Relaxed crystal structures

RbLiGa2Te4 (P31), relaxed in HSE06:
{"group": "P3_1", "cell": {"a": 7.232, "c": 17.893}, "sites": [["Rb", "3a", 0.5145, 0.5051, 0.5], ["Ga", "3a", 0.2644, -0.0126, 0.3337], ["Ga", "3a", 0.9114, 0.339, 0.4142], ["Li", "3a", 0.3635, 0.9133, 0.5891], ["Te", "3a", 0.5289, 0.0068, 0.4388], ["Te", "3a", 0.0183, 0.5041, 0.5509], ["Te", "3a", 0.1849, 0.3039, 0.3247], ["Te", "3a", 0.8835, 0.6518, 0.3477]]}

LiGaTe2 (Pna21), relaxed in HSE06:
{"group": "Pna2_1", "cell": {"a": 7.487, "b": 8.972, "c": 7.188}, "sites": [["Li", "4a", 0.0892, 0.6214, 0], ["Ga", "4a", 0.0731, 0.1263, 0.0022], ["Te", "4a", 0.0664, 0.1195, 0.3694], ["Te", "4a", 0.0934, 0.6335, 0.3846]]}

KGaTe2 (I213), relaxed in HSE06:
{"group": "I2_13", "cell": {"a": 12.03}, "sites": [["K", "12b", 0.6353, 0, 0.25], ["Ga", "12b", 0.2338, 0, 0.25], ["Te", "24c", 0.3775, 0.1122, 0.1325]]}

NaGaTe2 (I-42d), relaxed in HSE06:
{"group": "I-42d", "cell": {"a": 7.103, "c": 10.841}, "sites": [["Na", "4a", 0, 0, 0], ["Ga", "4b", 0, 0, 0.5], ["Te", "8d", 0.3057, 0.25, 0.125]]}

LiGaTe2 (P41212), relaxed in r2SCAN:
{"group": "P4_12_12", "cell": {"a": 7.384, "c": 9.215}, "sites": [["Li", "4a", 0.8276, 0.8276, 0], ["Ga", "4a", 0.175, 0.175, 0], ["Te", "8b", 0.3161, 0.2969, 0.7597]]}

CsGaTe2 (I-42d), relaxed in HSE06:
{"group": "I-42d", "cell": {"a": 8.263, "c": 9.487}, "sites": [["Cs", "4a", 0, 0, 0], ["Ga", "4b", 0, 0, 0.5], ["Te", "8d", 0.3604, 0.25, 0.125]]}

NaLi3Ga4Te8 (P-4), relaxed in HSE06:
{"group": "P-4", "cell": {"a": 6.54, "c": 11.709}, "sites": [["Na", "1a", 0, 0, 0], ["Li", "1d", 0.5, 0.5, 0.5], ["Li", "2g", 0, 0.5, 0.2562], ["Ga", "1b", 0, 0, 0.5], ["Ga", "1c", 0.5, 0.5, 0], ["Ga", "2g", 0, 0.5, 0.746], ["Te", "4h", 0.2823, 0.2619, 0.1339], ["Te", "4h", 0.7737, 0.7512, 0.6232]]}

BeGaAsTe (R3m), relaxed in HSE06:
{"group": "R3m", "cell": {"a": 4.004, "c": 19.592}, "sites": [["Ga", "3a", 0, 0, 0], ["Te", "3a", 0, 0, 0.1369], ["Be", "3a", 0, 0, 0.5121], ["As", "3a", 0, 0, 0.6262]]}

BeGaAsTe (R3m), no spin, relaxed in HSE06:
{"group": "R3m", "cell": {"a": 3.962, "c": 20.239}, "sites": [["Ga", "3a", 0, 0, 0], ["As", "3a", 0, 0, 0.1174], ["Be", "3a", 0, 0, 0.4669], ["Te", "3a", 0, 0, 0.6009]]}
